Relaxed structures from a DFT study of an adlayer of Me-amd on Si-terminated CoSi2(111)

They can include metastable forms and reference structures, such as a clean host or a free molecule. Learned potentials proposed many of the starting structures, and made any amorphous part.

A slab (C20Co48H45N10Si96), relaxed in rev-vdW-DF2 with the first 72 atoms held:
219
Lattice="13.1029 0 0 -6.5515 11.3475 0 0 0 30" pbc="T T F"
Si 4.368 0 6
Si 10.919 0 6
Si 1.092 1.891 6
Si 7.643 1.891 6
Si -2.184 3.783 6
Si 4.368 3.783 6
Si 1.092 5.674 6
Si 7.643 5.674 6
Si -2.184 7.565 6
Si 4.368 7.565 6
Si -5.46 9.456 6
Si 1.092 9.456 6
Co 2.184 0 6.772
Co 8.735 0 6.772
Co -1.092 1.891 6.772
Co 5.46 1.891 6.772
Co 2.184 3.783 6.772
Co 8.735 3.783 6.772
Co -1.092 5.674 6.772
Co 5.459 5.674 6.772
Co -4.368 7.565 6.772
Co 2.184 7.565 6.772
Co -1.092 9.456 6.772
Co 5.459 9.456 6.772
Si 0 0 7.544
Si 6.551 0 7.544
Si 3.276 1.891 7.544
Si 9.827 1.891 7.544
Si 0 3.783 7.544
Si 6.551 3.783 7.544
Si -3.276 5.674 7.544
Si 3.276 5.674 7.544
Si 0 7.565 7.544
Si 6.551 7.565 7.544
Si -3.276 9.456 7.544
Si 3.276 9.456 7.544
Si 2.184 0 9.088
Si 8.735 0 9.088
Si -1.092 1.891 9.088
Si 5.46 1.891 9.088
Si 2.184 3.783 9.088
Si 8.735 3.783 9.088
Si -1.092 5.674 9.088
Si 5.459 5.674 9.088
Si -4.368 7.565 9.088
Si 2.184 7.565 9.088
Si -1.092 9.456 9.088
Si 5.459 9.456 9.088
Co 0 0 9.861
Co 6.551 0 9.861
Co 3.276 1.891 9.861
Co 9.827 1.891 9.861
Co 0 3.783 9.861
Co 6.551 3.783 9.861
Co -3.276 5.674 9.861
Co 3.276 5.674 9.861
Co 0 7.565 9.861
Co 6.551 7.565 9.861
Co -3.276 9.456 9.861
Co 3.276 9.456 9.861
Si 4.368 0 10.633
Si 10.919 0 10.633
Si 1.092 1.891 10.633
Si 7.643 1.891 10.633
Si -2.184 3.783 10.633
Si 4.368 3.783 10.633
Si 1.092 5.674 10.633
Si 7.643 5.674 10.633
Si -2.184 7.565 10.633
Si 4.368 7.565 10.633
Si -5.46 9.456 10.633
Si 1.092 9.456 10.633
Si 0.019 0.005 12.188
Si 6.545 0.01 12.171
Si 9.813 1.85 12.169
Si 3.286 1.916 12.171
Si 0.028 3.774 12.178
Si 6.514 3.777 12.168
Si -3.264 5.684 12.154
Si 3.283 5.676 12.186
Si 0.019 7.538 12.172
Si 6.547 7.591 12.172
Si -3.303 9.475 12.188
Si 3.295 9.456 12.166
Co 4.362 0.043 12.947
Co -2.175 3.765 12.891
Co 7.647 5.696 12.892
Co -2.188 7.571 12.938
Co 1.119 9.464 12.891
Co 1.136 1.899 12.963
Co 7.604 1.885 12.982
Co 4.34 3.774 13.045
Co 1.107 5.644 13.003
Co 4.379 7.593 12.973
Co 7.611 9.454 13.007
Co 4.393 11.316 12.985
Si 8.74 3.798 13.52
Si -1.083 1.889 13.636
Si 5.475 5.688 13.605
Si -1.081 9.457 13.569
Si 8.747 0 13.682
Si -1.106 5.664 13.651
Si -4.352 7.561 13.728
Si 2.184 7.57 13.671
Si -4.357 11.329 13.748
Si 5.436 1.903 13.819
Si 2.176 3.781 13.838
Si 5.453 9.449 13.852
Si 1.102 1.863 15.241
Si 10.877 3.75 15.175
Si 7.633 5.699 15.182
Si 1.129 9.473 15.178
Si -2.168 11.338 15.243
Si 7.55 1.896 15.298
Si 1.092 5.63 15.342
Si -2.183 7.55 15.271
Si 4.308 7.631 15.304
Si 7.615 9.389 15.318
Si 4.367 11.283 15.321
Si 4.319 3.775 15.378
Co 8.655 3.784 15.74
Co 5.41 5.722 15.843
Co -1.048 9.487 15.801
Co 12.017 1.838 15.907
Co -1.124 5.635 15.923
Co 8.755 0.081 15.976
Co 2.11 7.572 15.951
Co -4.334 7.508 16.073
Co -4.323 11.207 16.104
Co 5.415 1.901 16.322
Co 2.141 3.711 16.358
Co 5.395 9.427 16.407
Si 0.056 11.262 16.546
Si 0.053 0.051 16.619
Si 3.199 1.744 16.591
Si -0.158 3.757 16.578
Si 6.55 3.891 16.615
Si 6.595 7.444 16.605
Si 9.815 2.076 16.678
Si 9.803 5.482 16.72
Si 3.264 5.707 16.693
Si -0.115 7.614 16.675
Si 3.122 9.465 16.744
Si -3.083 9.306 16.841
N 5.48 1.854 18.334
H 4.48 0.039 18.354
H 0.955 1.853 18.379
N 2.134 3.593 18.403
N 6.525 3.891 18.448
H 7.47 9.238 18.416
N 5.406 9.509 18.426
H 10.79 0.608 18.522
N 10.125 2.57 18.482
N 3.371 5.529 18.522
H 7.378 5.788 18.549
H 0.714 5.995 18.491
N -0.553 7.642 18.507
N 9.907 4.95 18.561
H 1.05 9.618 18.62
N 3.123 9.648 18.572
H 4.628 7.175 18.654
N -2.442 9.095 18.685
H -3.344 6.997 18.79
C 4.952 0.72 19.064
C 1.399 2.542 19.108
C 6.018 2.812 19.067
C 10.054 3.743 19.137
C 2.744 4.508 19.138
C 6.669 9.421 19.139
H -4.008 10.409 19.082
C 10.575 1.404 19.243
C 6.973 5.026 19.227
C 0.288 6.685 19.231
C -1.399 8.423 19.211
C 4.323 9.653 19.178
C 3.919 6.628 19.292
C 1.884 9.838 19.3
C -3.211 6.119 19.434
H 5.745 0.159 19.598
H 3.132 7.33 19.613
C -3.361 9.72 19.641
H 1.757 10.882 19.645
H 0.57 2.964 19.709
H 6.905 10.356 19.683
H 4.187 1.03 19.799
H 11.506 1.609 19.799
H 2.049 1.942 19.771
H 6.148 5.486 19.791
H 1.121 7.167 19.768
H 9.806 1.039 19.945
H 7.757 4.734 19.937
H -0.296 6.08 19.946
H 6.676 8.584 19.866
H -2.275 6.206 20.002
H -3.992 8.959 20.136
H 9.056 6.12 20.154
H 4.458 6.287 20.189
H 1.809 9.166 20.172
H -2.852 10.299 20.423
C 6.102 2.671 20.569
C 10.235 3.699 20.642
C 2.744 4.486 20.649
C -1.184 8.539 20.708
C 4.429 9.787 20.676
H 6.753 1.818 20.826
H -1.794 3.775 20.896
H 5.167 10.556 20.948
H 5.117 2.456 21.006
H 3.775 4.479 21.037
H 2.262 5.394 21.046
H -0.306 7.984 21.044
H -1.033 9.595 20.98
H 9.862 2.761 21.067
H 2.222 3.616 21.055
H 6.506 3.565 21.053
H 9.725 4.525 21.145
H 4.775 8.842 21.128
H 3.471 10.053 21.134
H -2.055 8.184 21.279

A slab (C24Co48H54N12Si96), relaxed in rev-vdW-DF2 with the first 72 atoms held:
234
Lattice="13.1029 0 0 -6.5515 11.3475 0 0 0 30" pbc="T T F"
Si 4.368 0 6
Si 10.919 0 6
Si 1.092 1.891 6
Si 7.643 1.891 6
Si -2.184 3.783 6
Si 4.368 3.783 6
Si 1.092 5.674 6
Si 7.643 5.674 6
Si -2.184 7.565 6
Si 4.368 7.565 6
Si -5.46 9.456 6
Si 1.092 9.456 6
Co 2.184 0 6.772
Co 8.735 0 6.772
Co -1.092 1.891 6.772
Co 5.46 1.891 6.772
Co 2.184 3.783 6.772
Co 8.735 3.783 6.772
Co -1.092 5.674 6.772
Co 5.459 5.674 6.772
Co -4.368 7.565 6.772
Co 2.184 7.565 6.772
Co -1.092 9.456 6.772
Co 5.459 9.456 6.772
Si 0 0 7.544
Si 6.551 0 7.544
Si 3.276 1.891 7.544
Si 9.827 1.891 7.544
Si 0 3.783 7.544
Si 6.551 3.783 7.544
Si -3.276 5.674 7.544
Si 3.276 5.674 7.544
Si 0 7.565 7.544
Si 6.551 7.565 7.544
Si -3.276 9.456 7.544
Si 3.276 9.456 7.544
Si 2.184 0 9.088
Si 8.735 0 9.088
Si -1.092 1.891 9.088
Si 5.46 1.891 9.088
Si 2.184 3.783 9.088
Si 8.735 3.783 9.088
Si -1.092 5.674 9.088
Si 5.459 5.674 9.088
Si -4.368 7.565 9.088
Si 2.184 7.565 9.088
Si -1.092 9.456 9.088
Si 5.459 9.456 9.088
Co 0 0 9.861
Co 6.551 0 9.861
Co 3.276 1.891 9.861
Co 9.827 1.891 9.861
Co 0 3.783 9.861
Co 6.551 3.783 9.861
Co -3.276 5.674 9.861
Co 3.276 5.674 9.861
Co 0 7.565 9.861
Co 6.551 7.565 9.861
Co -3.276 9.456 9.861
Co 3.276 9.456 9.861
Si 4.368 0 10.633
Si 10.919 0 10.633
Si 1.092 1.891 10.633
Si 7.643 1.891 10.633
Si -2.184 3.783 10.633
Si 4.368 3.783 10.633
Si 1.092 5.674 10.633
Si 7.643 5.674 10.633
Si -2.184 7.565 10.633
Si 4.368 7.565 10.633
Si -5.46 9.456 10.633
Si 1.092 9.456 10.633
Si 6.502 3.769 12.142
Si 3.261 5.656 12.127
Si 6.516 7.568 12.136
Si 3.29 9.481 12.138
Si 13.046 0.003 12.165
Si 3.302 1.853 12.152
Si 9.876 1.919 12.161
Si -0.085 3.779 12.179
Si -3.242 5.688 12.184
Si -0.1 7.558 12.187
Si -3.232 9.42 12.187
Si -0.079 11.333 12.17
Co 1.065 1.889 12.899
Co 7.614 1.895 12.889
Co 1.033 5.667 12.854
Co 1.048 9.45 12.873
Co 4.311 3.744 13.041
Co 7.596 5.678 12.992
Co 4.307 7.58 13.01
Co 7.612 9.434 12.953
Co 10.89 0.03 13.103
Co -2.197 11.314 13.144
Co -2.171 3.808 13.189
Co -2.172 7.543 13.236
Si 2.108 7.555 13.435
Si 2.126 11.34 13.444
Si 2.12 3.798 13.483
Si 8.71 3.773 13.48
Si 5.413 5.665 13.472
Si -4.413 11.345 13.476
Si 8.718 7.572 13.589
Si 5.469 9.473 13.612
Si 5.511 1.875 13.683
Si -1.017 1.898 13.752
Si -0.999 9.442 13.814
Si -0.969 5.681 13.887
Si 8.183 1.847 15.17
Si 1.613 1.97 15.193
Si 1.442 5.683 15.158
Si 8.359 5.651 15.213
Si 5.026 7.55 15.203
Si 1.544 9.391 15.166
Si -4.88 9.483 15.249
Si 5.018 3.761 15.293
Si 5.023 0.015 15.447
Si 5.013 11.336 15.397
Si -1.491 3.775 15.517
Co 6.19 5.62 15.537
Co 2.811 7.459 15.54
Co 2.82 0.092 15.579
Co 9.418 3.705 15.592
Co 2.819 3.934 15.622
Si -1.567 7.564 15.58
Co 2.799 11.254 15.55
Co -3.789 7.581 15.817
Co 6.062 9.433 15.839
Co -0.467 1.856 16.04
Co 6.072 1.919 15.958
Co -0.499 9.478 16.124
Co -0.508 5.678 16.26
Si 3.721 2.021 16.544
Si 4.077 5.749 16.493
Si 3.717 9.327 16.459
Si 10.265 1.763 16.556
Si 7.339 3.84 16.552
Si 7.062 7.446 16.576
Si 7.37 0.065 16.694
Si -2.836 9.592 16.663
Si -5.753 11.295 16.67
Si 0.828 3.723 16.797
Si -2.844 5.555 16.768
Si 0.857 7.614 16.785
N 4.448 6.075 18.317
N 3.454 9.191 18.324
H 5.333 10.036 18.255
H 5.215 1.193 18.423
N 9.852 1.67 18.404
N 3.358 2.096 18.409
H 5.619 3.431 18.41
N 7.557 4.147 18.398
H 2.531 5.303 18.437
N 6.562 7.182 18.381
N 7.874 0.352 18.523
H -1.441 2.665 18.457
N -3.267 9.822 18.504
N -5.309 11.047 18.531
N 1.318 3.302 18.631
N 9.61 5.332 18.573
N 1.446 7.952 18.601
H 8.383 8.112 18.63
H 12.601 0.764 18.689
H -1.565 8.668 18.693
H -0.224 10.377 18.773
H -1.913 6.587 18.946
H -0.284 4.553 18.964
C 5.498 6.607 18.968
H -0.109 6.678 19.001
C 4.554 9.847 19.011
C 8.874 1.05 19.086
C 4.404 1.392 19.141
C 2.378 2.655 19.142
C 6.44 3.566 19.127
C 8.568 4.667 19.108
C 3.37 5.51 19.113
C 2.512 8.61 19.082
C -4.276 10.448 19.143
C 10.87 2.383 19.168
C 7.541 7.799 19.259
C 0.249 0.355 19.373
C -2.295 9.153 19.357
H 4.245 10.806 19.45
C 0.426 10.983 19.419
H 4.055 0.434 19.531
H 6.702 2.575 19.523
C -2.567 5.929 19.522
H 10.484 3.298 19.624
C 0.431 3.977 19.572
H 3.684 4.562 19.57
C 0.553 7.339 19.573
H 7.112 8.676 19.768
H 5.005 9.219 19.793
H 0.662 1.194 19.945
H 3.013 6.184 19.898
H 6.354 0.307 20.033
H 11.321 1.758 19.955
H 4.805 1.982 19.976
H 6.084 4.2 19.952
H -1.931 5.186 20.038
H 7.933 7.114 20.024
H -2.762 8.402 20.006
H -1.748 9.856 20.007
H -0.055 8.081 20.121
H 0.958 10.314 20.105
H 6.319 11.011 20.081
H -0.129 3.273 20.212
H 0.969 4.68 20.227
H -3.083 6.517 20.297
H 1.085 6.725 20.317
C 5.505 6.585 20.488
C 8.879 1.125 20.604
C 8.545 4.516 20.622
C 2.662 8.699 20.596
C 2.517 2.562 20.655
C -4.247 10.393 20.665
H 7.869 3.723 20.948
H 4.692 5.992 20.913
H 6.442 6.166 20.866
H 5.441 7.603 20.904
H 3.214 9.592 20.899
H 9.2 0.169 21.047
H 7.869 1.319 20.989
H 2.824 1.558 20.966
H 9.54 1.903 20.988
H 3.296 3.253 21.023
H 9.543 4.29 21.017
H 3.213 7.835 20.997
H -4.386 9.358 21.015
H 8.235 5.446 21.126
H 1.692 8.714 21.103
H -3.277 10.717 21.067
H -5.023 11.004 21.128
H 1.593 2.808 21.182

A slab (C28Co48H63N14Si96), relaxed in rev-vdW-DF2 with the first 72 atoms held:
249
Lattice="13.1029 0 0 -6.5515 11.3475 0 0 0 30" pbc="T T F"
Si 4.368 0 6
Si 10.919 0 6
Si 1.092 1.891 6
Si 7.643 1.891 6
Si -2.184 3.783 6
Si 4.368 3.783 6
Si 1.092 5.674 6
Si 7.643 5.674 6
Si -2.184 7.565 6
Si 4.368 7.565 6
Si -5.46 9.456 6
Si 1.092 9.456 6
Co 2.184 0 6.772
Co 8.735 0 6.772
Co -1.092 1.891 6.772
Co 5.46 1.891 6.772
Co 2.184 3.783 6.772
Co 8.735 3.783 6.772
Co -1.092 5.674 6.772
Co 5.459 5.674 6.772
Co -4.368 7.565 6.772
Co 2.184 7.565 6.772
Co -1.092 9.456 6.772
Co 5.459 9.456 6.772
Si 0 0 7.544
Si 6.551 0 7.544
Si 3.276 1.891 7.544
Si 9.827 1.891 7.544
Si 0 3.783 7.544
Si 6.551 3.783 7.544
Si -3.276 5.674 7.544
Si 3.276 5.674 7.544
Si 0 7.565 7.544
Si 6.551 7.565 7.544
Si -3.276 9.456 7.544
Si 3.276 9.456 7.544
Si 2.184 0 9.088
Si 8.735 0 9.088
Si -1.092 1.891 9.088
Si 5.46 1.891 9.088
Si 2.184 3.783 9.088
Si 8.735 3.783 9.088
Si -1.092 5.674 9.088
Si 5.459 5.674 9.088
Si -4.368 7.565 9.088
Si 2.184 7.565 9.088
Si -1.092 9.456 9.088
Si 5.459 9.456 9.088
Co 0 0 9.861
Co 6.551 0 9.861
Co 3.276 1.891 9.861
Co 9.827 1.891 9.861
Co 0 3.783 9.861
Co 6.551 3.783 9.861
Co -3.276 5.674 9.861
Co 3.276 5.674 9.861
Co 0 7.565 9.861
Co 6.551 7.565 9.861
Co -3.276 9.456 9.861
Co 3.276 9.456 9.861
Si 4.368 0 10.633
Si 10.919 0 10.633
Si 1.092 1.891 10.633
Si 7.643 1.891 10.633
Si -2.184 3.783 10.633
Si 4.368 3.783 10.633
Si 1.092 5.674 10.633
Si 7.643 5.674 10.633
Si -2.184 7.565 10.633
Si 4.368 7.565 10.633
Si -5.46 9.456 10.633
Si 1.092 9.456 10.633
Si 3.298 5.691 12.148
Si 0.047 0.014 12.212
Si 6.526 0.008 12.183
Si 3.263 1.869 12.182
Si 9.793 1.868 12.162
Si -0.018 3.741 12.162
Si 6.605 3.806 12.171
Si 9.812 5.638 12.15
Si 6.611 7.543 12.193
Si -0.051 7.58 12.163
Si 3.277 9.44 12.179
Si -3.299 9.468 12.181
Co 10.916 0.002 12.888
Co 10.892 3.727 12.901
Co 4.43 3.79 12.921
Co 1.084 5.693 12.892
Co -2.268 7.554 12.95
Co 4.407 7.556 12.927
Co 1.075 9.447 12.913
Co 4.33 -0.001 12.991
Co 7.631 1.902 12.969
Co -5.435 9.46 13.034
Co 1.11 1.921 13.126
Co 7.726 5.659 13.102
Si 2.246 3.843 13.48
Si -1.109 5.657 13.51
Si 2.198 7.558 13.63
Si 11.996 1.847 13.742
Si 5.451 1.887 13.682
Si 5.472 5.679 13.659
Si -1.118 9.446 13.653
Si 5.47 9.453 13.651
Si 2.164 11.326 13.674
Si 8.755 3.702 13.811
Si -4.384 7.617 13.868
Si -4.376 11.344 13.864
Si 4.331 11.263 15.146
Si 10.903 3.625 15.16
Si 0.992 5.631 15.212
Si 1.072 9.365 15.238
Si 7.622 1.822 15.288
Si 4.31 3.734 15.261
Si 4.365 7.477 15.262
Si -2.286 7.558 15.289
Si -2.202 11.299 15.338
Si 7.593 5.778 15.354
Si -5.409 9.419 15.439
Si 0.908 1.727 15.511
Co 2.016 3.663 15.653
Co -1.261 5.6 15.713
Co 5.469 5.588 15.943
Co 2.167 7.464 15.9
Co -1.073 9.303 15.909
Co 5.439 9.42 15.911
Co 5.437 1.899 15.953
Co 2.096 11.27 15.97
Co 11.812 1.829 16.095
Co -4.375 11.319 16.212
Si 9.757 5.407 16.354
Co 9.089 3.157 16.535
Co -4.32 7.514 16.501
Si 3.254 9.38 16.522
Si -0.092 3.867 16.645
Si 3.163 5.465 16.57
Si 6.782 3.769 16.716
Si -0.042 7.311 16.669
Si -0.112 11.206 16.695
Si 3.226 2.077 16.798
Si 6.455 7.607 16.79
Si 6.379 11.297 16.939
Si -3.038 9.609 17.025
Si 10.104 0.97 17.236
N 3.003 5.178 18.401
H 7.707 1.309 18.529
N 9.167 3.363 18.508
N 7.008 4.118 18.517
N 0.059 4.367 18.466
H 5.185 5.031 18.541
N 0.048 6.762 18.489
N 8.759 7.081 18.459
H 2.769 7.252 18.458
N -0.437 11.303 18.522
H 0.592 2.374 18.609
N 3.303 2.826 18.594
H 11.152 2.849 18.583
N 6.566 7.705 18.611
H -2.852 5.609 18.691
H -2.286 7.267 18.684
H 0.323 8.808 18.715
N 10.408 0.099 18.835
N 12.735 0.098 18.83
H 4.758 8.725 18.775
H 1.969 10.561 18.845
N -2.377 9.958 18.85
H -4.87 11.316 18.937
H 3.581 0.816 18.967
H 6.155 1.981 19.041
C -3.1 6.624 19.042
C 6.803 1.102 19.117
C 3.151 4.054 19.123
C -0.034 5.559 19.094
C 8.119 3.777 19.191
C 2.994 6.43 19.155
C 7.706 7.305 19.226
C 10.368 3.146 19.286
C 0.307 3.182 19.292
C 5.888 4.618 19.269
C -1.302 10.625 19.302
C 0.127 7.938 19.357
C 5.566 8.374 19.432
H -4.244 9.261 19.406
C 11.591 0.13 19.509
C 3.55 1.745 19.543
C 0.841 0.069 19.634
H 3.973 6.61 19.608
C 2.773 10.775 19.56
H 10.686 4.062 19.811
H -0.563 2.838 19.865
H 5.422 3.809 19.851
H -0.81 8.115 19.902
C -3.311 9.534 19.895
H 10.247 2.354 20.043
H 1.121 3.342 20.002
H 6.171 5.421 19.958
H 2.248 6.429 19.955
H 6.011 9.221 19.959
H 3.131 9.823 19.984
H 4.508 1.877 20.067
H -3.103 6.614 20.14
H 0.943 7.865 20.095
H 0.958 1 20.206
H 7.089 0.955 20.164
H 5.165 7.739 20.233
H 2.759 1.649 20.299
H 8.924 0.034 20.39
H -5.727 10.606 20.384
H -2.953 8.667 20.471
C 3.202 4.238 20.636
C -0.249 5.568 20.596
H -3.527 10.339 20.608
C 8.164 3.81 20.699
C 7.7 7.265 20.728
H -1.07 6.254 20.849
C -1.032 10.626 20.799
H 3.936 5.005 20.914
C 11.579 0.133 20.997
H -0.503 4.579 20.986
H 2.239 4.592 21.026
H 0.049 10.641 20.986
H 8.454 2.817 21.078
H 8.927 4.514 21.063
H 6.763 6.854 21.126
H 3.455 3.325 21.176
H 7.208 4.083 21.152
H 0.629 5.936 21.15
H 8.53 6.698 21.156
H 7.731 8.292 21.168
H 5.076 0.147 21.312
H -1.438 9.734 21.283
H 10.655 0.583 21.382
H 12.442 0.662 21.422
H 5.097 10.437 21.442
H 3.44 8.204 22.5
N 5.392 8.917 22.575
N -5.605 9.824 22.608
H -3.772 10.821 22.686
C 4.205 8.465 23.256
C 6.443 9.35 23.277
C -4.488 10.329 23.369
H 4.352 7.55 23.873
H 3.736 9.219 23.927
H -3.911 9.542 23.908
H -4.756 11.089 24.135
C 6.457 9.328 24.802
H 5.612 8.775 25.227
H 7.387 8.874 25.178
H 6.426 10.353 25.206

A slab (C28Co48H63N14Si96), relaxed in rev-vdW-DF2 with the first 72 atoms held:
249
Lattice="13.1029 0 0 -6.5515 11.3475 0 0 0 30" pbc="T T F"
Si 4.368 0 6
Si 10.919 0 6
Si 1.092 1.891 6
Si 7.643 1.891 6
Si -2.184 3.783 6
Si 4.368 3.783 6
Si 1.092 5.674 6
Si 7.643 5.674 6
Si -2.184 7.565 6
Si 4.368 7.565 6
Si -5.46 9.456 6
Si 1.092 9.456 6
Co 2.184 0 6.772
Co 8.735 0 6.772
Co -1.092 1.891 6.772
Co 5.46 1.891 6.772
Co 2.184 3.783 6.772
Co 8.735 3.783 6.772
Co -1.092 5.674 6.772
Co 5.459 5.674 6.772
Co -4.368 7.565 6.772
Co 2.184 7.565 6.772
Co -1.092 9.456 6.772
Co 5.459 9.456 6.772
Si 0 0 7.544
Si 6.551 0 7.544
Si 3.276 1.891 7.544
Si 9.827 1.891 7.544
Si 0 3.783 7.544
Si 6.551 3.783 7.544
Si -3.276 5.674 7.544
Si 3.276 5.674 7.544
Si 0 7.565 7.544
Si 6.551 7.565 7.544
Si -3.276 9.456 7.544
Si 3.276 9.456 7.544
Si 2.184 0 9.088
Si 8.735 0 9.088
Si -1.092 1.891 9.088
Si 5.46 1.891 9.088
Si 2.184 3.783 9.088
Si 8.735 3.783 9.088
Si -1.092 5.674 9.088
Si 5.459 5.674 9.088
Si -4.368 7.565 9.088
Si 2.184 7.565 9.088
Si -1.092 9.456 9.088
Si 5.459 9.456 9.088
Co 0 0 9.861
Co 6.551 0 9.861
Co 3.276 1.891 9.861
Co 9.827 1.891 9.861
Co 0 3.783 9.861
Co 6.551 3.783 9.861
Co -3.276 5.674 9.861
Co 3.276 5.674 9.861
Co 0 7.565 9.861
Co 6.551 7.565 9.861
Co -3.276 9.456 9.861
Co 3.276 9.456 9.861
Si 4.368 0 10.633
Si 10.919 0 10.633
Si 1.092 1.891 10.633
Si 7.643 1.891 10.633
Si -2.184 3.783 10.633
Si 4.368 3.783 10.633
Si 1.092 5.674 10.633
Si 7.643 5.674 10.633
Si -2.184 7.565 10.633
Si 4.368 7.565 10.633
Si -5.46 9.456 10.633
Si 1.092 9.456 10.633
Si 6.556 3.764 12.136
Si 0.008 0.007 12.16
Si 3.253 1.901 12.172
Si 9.838 1.898 12.184
Si -0.025 3.773 12.181
Si -3.25 5.655 12.169
Si 3.282 5.77 12.22
Si 6.502 7.538 12.187
Si -0.046 7.574 12.167
Si 3.314 9.385 12.224
Si -3.291 9.451 12.172
Si -0.009 11.322 12.177
Co 10.925 0 12.949
Co 7.627 1.893 12.917
Co 4.361 3.848 12.926
Co 7.695 5.638 12.906
Co 1.078 5.695 12.892
Co 1.131 9.43 12.928
Co 7.627 9.426 12.934
Co 1.065 1.891 12.982
Co -2.178 3.775 13.022
Co -2.219 7.559 12.968
Co -2.202 11.342 12.952
Co 4.38 7.535 13.545
Si 5.426 1.906 13.599
Si 5.551 5.622 13.64
Si 5.483 9.503 13.615
Si 8.729 0.013 13.653
Si 8.743 3.735 13.714
Si 2.162 3.787 13.659
Si -1.132 5.689 13.722
Si 8.711 7.567 13.74
Si -1.099 9.453 13.683
Si -4.395 11.33 13.657
Si 12.007 1.878 13.799
Si 2.081 7.552 13.838
Si 0.948 5.621 15.104
Si 7.755 5.638 15.147
Si 7.556 1.851 15.191
Si 4.202 3.767 15.193
Si 1.046 9.503 15.214
Si 4.341 11.248 15.242
Si 1.083 1.899 15.322
Si 10.873 3.843 15.327
Si -2.348 7.567 15.267
Si 7.536 9.397 15.265
Si -2.257 11.293 15.278
Co 5.256 9.101 15.792
Co 5.387 1.9 15.856
Si 5.791 6.823 15.862
Si 3.512 7.433 15.913
Co -4.465 11.298 15.912
Co 2.129 3.831 15.973
Co -1.081 9.322 16.005
Co 2.166 11.323 15.973
Co 8.566 3.767 16.142
Co -1.12 5.848 16.138
Co 11.956 1.892 16.2
Co 8.536 7.532 16.188
Co 1.217 7.493 16.263
Si 9.735 1.842 16.42
Si 6.256 3.971 16.385
Si -0.095 11.316 16.524
Si -0.019 3.883 16.573
Si -3.298 9.44 16.632
Si 6.377 11.142 16.57
Si 3.288 1.867 16.809
Si 9.811 5.628 16.767
Co 4.443 5.291 16.957
Si 3.219 9.607 17.004
Si 2.234 5.698 17.266
Si -0.546 7.715 17.628
H 7.516 1.486 18.033
H 1.129 1.775 17.976
N 8.339 3.397 18.13
H 7.162 5.895 18.052
N 8.251 7.65 18.152
N 11.868 1.928 18.257
H 0.959 9.512 18.329
H 6.352 2.721 18.431
H -1.782 3.927 18.353
H 4.106 7.467 18.376
H 6.541 9.136 18.414
N -3.402 9.367 18.431
N 6.031 11.117 18.352
N 9.608 5.251 18.539
C 7.395 2.418 18.597
H -2.141 11.005 18.613
N 3.077 1.988 18.657
C 7.269 6.765 18.705
H 9.78 0.792 18.827
H 6.272 7.235 18.754
N 3.503 9.431 18.812
C 1.65 1.986 18.91
C 12.2 0.882 18.989
C -1.524 3.114 19.028
C 8.892 4.216 19.004
N 4.404 5.066 18.978
H -2.363 6.911 19.041
C -4.23 8.47 18.981
H 6.422 4.596 19.149
N 2.131 5.42 19.054
C 6.446 9.969 19.114
H 0.088 5.746 19.158
C 3.802 8.073 19.236
C -2.807 10.401 19.236
H 8.217 0.161 19.259
H 1.282 2.954 19.285
C 0.41 9.565 19.278
H -0.179 10.5 19.267
N -0.408 8.363 19.429
C -2.718 5.986 19.498
C 9.242 0.264 19.623
H 1.392 1.185 19.615
H -0.658 3.439 19.627
H -5.687 10.181 19.574
H -3.583 11.066 19.643
H 7.502 2.198 19.656
H 10.746 2.936 19.722
C 3.3 5.214 19.692
H 7.539 6.418 19.707
H 2.904 7.64 19.7
N 5.068 1.518 19.822
C 3.827 1.896 19.813
C 5.572 4.769 19.796
H -1.842 5.423 19.832
C 0.936 5.619 19.838
H 5.728 9.698 19.898
C 3.251 10.258 19.894
H 4.6 8.05 19.993
H 1.155 9.593 20.078
H -2.227 9.985 20.067
H 5.426 3.858 20.39
H -3.304 6.243 20.383
H 9.222 0.878 20.531
C 12.208 0.961 20.497
C 8.772 4.046 20.508
H 0.716 4.752 20.486
H 5.814 5.596 20.488
H 1.012 6.505 20.475
C -4.364 8.483 20.491
H -0.207 1.75 20.834
H 8.477 3.034 20.793
C -0.722 8.128 20.774
H 11.219 1.238 20.879
H 8.022 4.738 20.924
H 7.892 7.894 20.854
H -3.438 8.102 20.946
H -4.488 9.507 20.865
H 12.501 0.018 20.966
H 6.693 0.879 20.966
H 2.233 2.801 21.047
H 9.723 4.269 21.005
C 5.724 1.382 21.105
C 3.091 2.129 21.13
N 3.439 9.774 21.091
C 3.314 5.323 21.202
N -1.097 6.974 21.217
H -0.486 10.254 21.326
H 2.721 1.167 21.528
H 3.476 6.384 21.466
H 5.945 2.353 21.601
H 4.114 4.742 21.665
H 2.366 5.02 21.656
H 5.152 0.783 21.839
C -0.532 9.262 21.769
H 3.772 2.541 21.883
H 2.094 11.003 22.233
H 0.403 9.104 22.335
C 3.111 10.565 22.258
H 10.368 0.053 22.438
H -1.355 9.249 22.499
C -1.371 6.774 22.617
H -1.666 5.723 22.777
H -2.197 7.403 23.011
H 3.162 9.917 23.146
H -0.493 6.969 23.266
